Relaxed structures: NiO2

Shear strain was applied to NiO2 between [11-20] and [1-100]. The strain is the decrease of the right angle between them, in hundredths of a radian. Only the atoms relaxed in the strained cells.

NiO2 (P-3m1), relaxed in HSE06+D3 (VASP):
{"group": "P-3m1", "cell": {"a": 2.761, "c": 4.589}, "sites": [["Ni", "1a", 0, 0, 0], ["O", "2d", "1/3", "2/3", 0.7969]]}

NiO2 (P-3m1), +1.12% shear strain between [11-20] and [1-100], relaxed in HSE06+D3 (VASP):
{"group": "P-1", "cell": {"a": 2.747, "b": 2.761, "c": 4.586, "alpha": 90.0, "beta": 90.0, "gamma": 119.52}, "sites": [["Ni", "1a", 0, 0, 0], ["O", "2i", 0.3333, 0.6651, 0.2033]]}

NiO2 (P-3m1), +1.12% shear strain between [11-20] and [1-100], relaxed in rev-vdW-DF2 (VASP):
{"group": "P-1", "cell": {"a": 2.798, "b": 2.812, "c": 4.311, "alpha": 90.0, "beta": 90.0, "gamma": 119.52}, "sites": [["Ni", "1a", 0, 0, 0], ["O", "2i", 0.3334, 0.6653, 0.2187]]}

NiO2 (P-3m1), +1.12% shear strain between [11-20] and [1-100], relaxed in r2SCAN+D3(BJ) (VASP):
{"group": "P-1", "cell": {"a": 2.767, "b": 2.78, "c": 4.349, "alpha": 90.0, "beta": 90.0, "gamma": 119.52}, "sites": [["Ni", "1a", 0, 0, 0], ["O", "2i", 0.3334, 0.6653, 0.2165]]}

NiO2 (P-3m1), +1.12% shear strain between [11-20] and [1-100], relaxed in r2SCAN+rVV10 (VASP):
{"group": "P-1", "cell": {"a": 2.766, "b": 2.779, "c": 4.293, "alpha": 90.0, "beta": 90.0, "gamma": 119.52}, "sites": [["Ni", "1a", 0, 0, 0], ["O", "2i", 0.3334, 0.6653, 0.2196]]}

NiO2 (P-3m1), +1.12% shear strain between [11-20] and [1-100], relaxed in LDA (SIESTA):
{"group": "P-1", "cell": {"a": 2.756, "b": 2.77, "c": 4.057, "alpha": 90.0, "beta": 90.0, "gamma": 119.52}, "sites": [["Ni", "1a", 0, 0, 0], ["O", "2i", 0.3334, 0.6653, 0.2296]]}

NiO2 (P-3m1), +2.25% shear strain between [11-20] and [1-100], relaxed in HSE06+D3 (VASP):
{"group": "P-1", "cell": {"a": 2.734, "b": 2.761, "c": 4.586, "alpha": 90.0, "beta": 90.0, "gamma": 119.03}, "sites": [["Ni", "1a", 0, 0, 0], ["O", "2i", 0.3334, 0.6634, 0.2033]]}

NiO2 (P-3m1), +2.25% shear strain between [11-20] and [1-100], relaxed in rev-vdW-DF2 (VASP):
{"group": "P-1", "cell": {"a": 2.784, "b": 2.812, "c": 4.311, "alpha": 90.0, "beta": 90.0, "gamma": 119.03}, "sites": [["Ni", "1a", 0, 0, 0], ["O", "2i", 0.3334, 0.664, 0.2187]]}

NiO2 (P-3m1), +2.25% shear strain between [11-20] and [1-100], relaxed in r2SCAN+D3(BJ) (VASP):
{"group": "P-1", "cell": {"a": 2.753, "b": 2.781, "c": 4.349, "alpha": 90.0, "beta": 90.0, "gamma": 119.03}, "sites": [["Ni", "1a", 0, 0, 0], ["O", "2i", 0.3334, 0.6639, 0.2165]]}

NiO2 (P-3m1), +2.25% shear strain between [11-20] and [1-100], relaxed in r2SCAN+rVV10 (VASP):
{"group": "P-1", "cell": {"a": 2.752, "b": 2.779, "c": 4.293, "alpha": 90.0, "beta": 90.0, "gamma": 119.03}, "sites": [["Ni", "1a", 0, 0, 0], ["O", "2i", 0.3334, 0.6639, 0.2197]]}

NiO2 (P-3m1), +2.25% shear strain between [11-20] and [1-100], relaxed in LDA (SIESTA):
{"group": "P-1", "cell": {"a": 2.743, "b": 2.77, "c": 4.057, "alpha": 90.0, "beta": 90.0, "gamma": 119.03}, "sites": [["Ni", "1a", 0, 0, 0], ["O", "2i", 0.3334, 0.6639, 0.2296]]}

NiO2 (P-3m1), +3.38% shear strain between [11-20] and [1-100], relaxed in HSE06+D3 (VASP):
{"group": "P-1", "cell": {"a": 2.72, "b": 2.761, "c": 4.586, "alpha": 90.0, "beta": 90.0, "gamma": 118.54}, "sites": [["Ni", "1a", 0, 0, 0], ["O", "2i", 0.3335, 0.662, 0.2034]]}

NiO2 (P-3m1), +3.38% shear strain between [11-20] and [1-100], relaxed in rev-vdW-DF2 (VASP):
{"group": "P-1", "cell": {"a": 2.771, "b": 2.812, "c": 4.311, "alpha": 90.0, "beta": 90.0, "gamma": 118.54}, "sites": [["Ni", "1a", 0, 0, 0], ["O", "2i", 0.3335, 0.6627, 0.2188]]}

NiO2 (P-3m1), +3.38% shear strain between [11-20] and [1-100], relaxed in r2SCAN+D3(BJ) (VASP):
{"group": "P-1", "cell": {"a": 2.74, "b": 2.781, "c": 4.349, "alpha": 90.0, "beta": 90.0, "gamma": 118.54}, "sites": [["Ni", "1a", 0, 0, 0], ["O", "2i", 0.3335, 0.6625, 0.2166]]}

NiO2 (P-3m1), +3.38% shear strain between [11-20] and [1-100], relaxed in r2SCAN+rVV10 (VASP):
{"group": "P-1", "cell": {"a": 2.739, "b": 2.78, "c": 4.293, "alpha": 90.0, "beta": 90.0, "gamma": 118.54}, "sites": [["Ni", "1a", 0, 0, 0], ["O", "2i", 0.3336, 0.6625, 0.2197]]}

NiO2 (P-3m1), +3.38% shear strain between [11-20] and [1-100], relaxed in LDA (SIESTA):
{"group": "P-1", "cell": {"a": 2.729, "b": 2.77, "c": 4.057, "alpha": 90.0, "beta": 90.0, "gamma": 118.54}, "sites": [["Ni", "1a", 0, 0, 0], ["O", "2i", 0.3336, 0.6625, 0.2296]]}
